Relaxed structures: CdCl2 on Bi2Se3

In the stack, the two sheets are strained by up to about 3% to share a cell.

The stack (Bi14Cd9Cl18Se21), relaxed in r2SCAN+rVV10:
62
Lattice="11.2111 0 0 -5.6056 9.7091 0 0 0 27.2701" pbc="T T F"
Se 0.001 0 7.093
Se 7.208 1.385 7.092
Se 3.202 2.777 7.091
Se -0.803 4.16 7.092
Se 6.408 5.549 7.091
Se 2.405 6.933 7.091
Se -1.601 8.325 7.091
Bi 4.807 0.921 8.598
Bi 0.803 2.313 8.594
Bi 8.011 3.702 8.596
Bi 4.001 5.086 8.596
Bi 0.001 6.474 8.598
Bi -4.003 7.859 8.596
Bi 3.2 9.247 8.596
Se 2.402 0.465 10.506
Se 9.61 1.845 10.511
Se 5.604 3.236 10.508
Se 1.598 4.623 10.5
Se -2.402 6.011 10.497
Se 4.81 7.399 10.507
Se 0.803 8.784 10.489
Bi -0.001 0.003 12.418
Bi 7.209 1.382 12.404
Bi 3.196 2.769 12.403
Bi -0.793 4.159 12.413
Bi 6.409 5.552 12.393
Bi 2.399 6.943 12.408
Bi -1.602 8.32 12.413
Se 4.787 0.921 13.91
Se 0.795 2.317 13.926
Se 8.012 3.679 13.896
Se 4.003 5.103 13.887
Se 0.003 6.474 13.922
Se -3.985 7.86 13.915
Se 3.204 9.246 13.925
Cl 2.184 1.237 17.308
Cl 5.936 1.253 17.329
Cl 9.654 1.258 17.304
Cl 0.308 4.478 17.304
Cl 7.775 4.505 17.345
Cl -1.565 7.728 17.303
Cl 2.172 7.711 17.305
Cl 5.889 7.719 17.323
Cl 4.045 4.465 17.353
Cd 0.309 0.173 18.809
Cd 4.051 0.169 18.813
Cd 7.793 0.166 18.813
Cd -1.555 3.408 18.817
Cd 2.171 3.4 18.822
Cd 5.92 3.404 18.848
Cd 0.307 6.642 18.803
Cd 4.042 6.643 18.828
Cd -3.426 6.654 18.826
Cl 0.312 2.325 20.318
Cl 4.04 2.316 20.328
Cl 7.795 2.326 20.324
Cl -1.548 5.568 20.315
Cl 2.173 5.567 20.319
Cl 5.913 5.571 20.332
Cl -3.43 8.802 20.319
Cl 0.312 8.799 20.312
Cl 4.045 8.809 20.32
